Relaxed crystal structures

CuNiCoS4 (Imma), relaxed in r2SCAN+rVV10:
{"group": "Imma", "cell": {"a": 6.648, "b": 6.723, "c": 9.423}, "sites": [["Cu", "4e", 0, 0.25, 0.6278], ["Ni", "4a", 0, 0, 0], ["Co", "4c", 0.25, 0.25, 0.25], ["S", "8h", 0, 0.0264, 0.2397], ["S", "8i", 0.2278, 0.25, 0.0128]]}

Cu3Sn3S8 (R-3m), relaxed in r2SCAN+rVV10:
{"group": "R-3m", "cell": {"a": 7.327, "c": 17.626}, "sites": [["Cu", "3a", 0, 0, 0], ["Cu", "6c", 0, 0, 0.3879], ["Sn", "9d", 0.5, 0, 0.5], ["S", "6c", 0, 0, 0.252], ["S", "18h", 0.1584, 0.8416, 0.0818]]}

Cu2MgSn3S8 (R-3m), relaxed in r2SCAN+rVV10:
{"group": "R-3m", "cell": {"a": 7.381, "c": 17.845}, "sites": [["Mg", "3a", 0, 0, 0], ["Cu", "6c", 0, 0, 0.3872], ["Sn", "9d", 0.5, 0, 0.5], ["S", "6c", 0, 0, 0.2514], ["S", "18h", 0.1609, 0.8391, 0.0846]]}

CuNiS2 (Cmc21), relaxed in r2SCAN+rVV10:
{"group": "Cmc2_1", "cell": {"a": 3.316, "b": 13.617, "c": 5.711}, "sites": [["Cu", "4a", 0, 0.0727, 0], ["Ni", "4a", 0, 0.3344, 0.0561], ["S", "4a", 0, 0.0811, 0.3846], ["S", "4a", 0, 0.2065, 0.7944]]}

CuNiS2 (R3m), relaxed in r2SCAN+rVV10:
{"group": "R3m", "cell": {"a": 3.453, "c": 17.675}, "sites": [["Ni", "3a", 0, 0, 0], ["Cu", "3a", 0, 0, 0.1471], ["S", "3a", 0, 0, 0.2694], ["S", "3a", 0, 0, 0.7468]]}

CuNiS2 (R3m), relaxed in PBEsol:
{"group": "R3m", "cell": {"a": 3.417, "c": 17.34}, "sites": [["Ni", "3a", 0, 0, 0], ["Cu", "3a", 0, 0, 0.1467], ["S", "3a", 0, 0, 0.2709], ["S", "3a", 0, 0, 0.7438]]}

CuCoS2 (R3m), relaxed in r2SCAN+rVV10:
{"group": "R3m", "cell": {"a": 3.363, "c": 17.735}, "sites": [["Co", "3a", 0, 0, 0], ["Cu", "3a", 0, 0, 0.148], ["S", "3a", 0, 0, 0.2703], ["S", "3a", 0, 0, 0.7384]]}

Cu7Ti10S20 (Cm), relaxed in r2SCAN+rVV10:
{"group": "Cm", "cell": {"a": 12.708, "b": 3.423, "c": 29.598, "beta": 98.63}, "sites": [["Cu", "2a", 0, 0, 0], ["Cu", "2a", -0.0002, 0, 0.2075], ["Cu", "2a", 0.0028, 0, 0.4043], ["Cu", "2a", 0.424, 0, 0.8336], ["Cu", "2a", 0.4984, 0, 0.1045], ["Cu", "2a", 0.5038, 0, 0.7034], ["Cu", "2a", 0.9237, 0, 0.5341], ["Ti", "2a", 0.2109, 0, 0.8181], ["Ti", "2a", 0.2138, 0, 0.6188], ["Ti", "2a", 0.2138, 0, 0.0181], ["Ti", "2a", 0.2164, 0, 0.4191], ["Ti", "2a", 0.2156, 0, 0.2207], ["Ti", "2a", 0.7103, 0, 0.5186], ["Ti", "2a", 0.7124, 0, 0.3197], ["Ti", "2a", 0.7137, 0, 0.9173], ["Ti", "2a", 0.7127, 0, 0.1185], ["Ti", "2a", 0.7173, 0, 0.719], ["S", "2a", 0.0931, 0, 0.145], ["S", "2a", 0.0964, 0, 0.7449], ["S", "2a", 0.0978, 0, 0.5447], ["S", "2a", 0.0982, 0, 0.3448], ["S", "2a", 0.0992, 0, 0.9423], ["S", "2a", 0.325, 0, 0.2932], ["S", "2a", 0.3255, 0, 0.0927], ["S", "2a", 0.3284, 0, 0.8933], ["S", "2a", 0.3299, 0, 0.6928], ["S", "2a", 0.3309, 0, 0.4925], ["S", "2a", 0.5926, 0, 0.0433], ["S", "2a", 0.5947, 0, 0.2463], ["S", "2a", 0.5958, 0, 0.4457], ["S", "2a", 0.5978, 0, 0.8439], ["S", "2a", 0.6, 0, 0.6439], ["S", "2a", 0.8277, 0, 0.5937], ["S", "2a", 0.8262, 0, 0.1927], ["S", "2a", 0.8269, 0, 0.9929], ["S", "2a", 0.8292, 0, 0.393], ["S", "2a", 0.8318, 0, 0.792]]}

Cu2HgSnS4 (I-4), relaxed in r2SCAN+rVV10:
{"group": "I-4", "cell": {"a": 5.509, "c": 11.08}, "sites": [["Cu", "2a", 0, 0, 0], ["Cu", "2c", 0, 0.5, 0.25], ["Hg", "2d", 0, 0.5, 0.75], ["Sn", "2b", 0, 0, 0.5], ["S", "8g", 0.2401, 0.2834, 0.3785]]}
